Crystal record: NbAgRu (P63/mmc)

This crystal was built from NbCu2 (P6/mmm; itself a constructed crystal) by replacing 50% of the Cu by Ag in an ordered pattern, then replacing Cu by Ru.

Method
The geometry is from r2SCAN (our DFT code, 500 eV cutoff) under symmetry constraints. Values from the hybrid HSE06 (our DFT code), PBEsol (our DFT code) and the machine-learned potential MACE-MPA-0 follow a separate relaxation.

Computing times, on virtual CPUs of a shared AMD EPYC server
Method | k-points | One run
r2SCAN (our DFT code) | 9×9×7 | 33 s on 1 CPU
PBEsol (our DFT code) | 9×9×7 | 22 s on 1 CPU
r2SCAN (our DFT code, second run) | 9×9×7 | 49 s on 1 CPU
r2SCAN-L (VASP) | 9×9×7 | not given
HSE06 (our DFT code) | 7×7×6 | 34 s on 4 CPUs
MACE-MPA-0 | n/a | under 1 s on 1 CPU
One run is the wall time to compute the 6-atom cell from scratch, at fixed geometry with those k-points, plus any analysis of its bands, orbitals and charges, which differs between methods.

A machine-learned potential finds that this structure, once disturbed, distorts and gains at least 213 meV per atom. HSE06 tends to make a metal's bands too wide and its moments too large, so a GGA is often nearer to measurement. The density of states is a broadened average over interpolated bands, and can be 20% or more from the value at the Fermi level itself.

Structure
The crystal is hexagonal, P63/mmc (No. 194), with a = 4.526 Å, c = 5.476 Å. Its sites are Ag 2c (1/3, 2/3, 1/4); Ru 2d (2/3, 1/3, 1/4); Nb 2a (0, 0, 0).

Properties
Method | Formation energy (eV/atom) | Volume per atom (Å³) | Density of states at E_F (states/eV per atom) | Highest phonon at Γ (cm⁻¹)
r2SCAN | 0.397 | 16.19 | 1.11 | 232
HSE06 | 0.436 | 16.03 | 0.78 | 232
PBEsol | 0.380 | 15.84 | 1.22 | 239
MACE-MPA-0 | 0.353 | 16.34 | n/a | 208

It has no band gap in r2SCAN, and the states at the Fermi level are mainly Ru d and Nb d. It has none in HSE06 either.

Stability
At 0 K, r2SCAN finds it unstable, with imaginary vibration at the zone centre (down to 67i cm⁻¹). In r2SCAN it is unstable against its elements.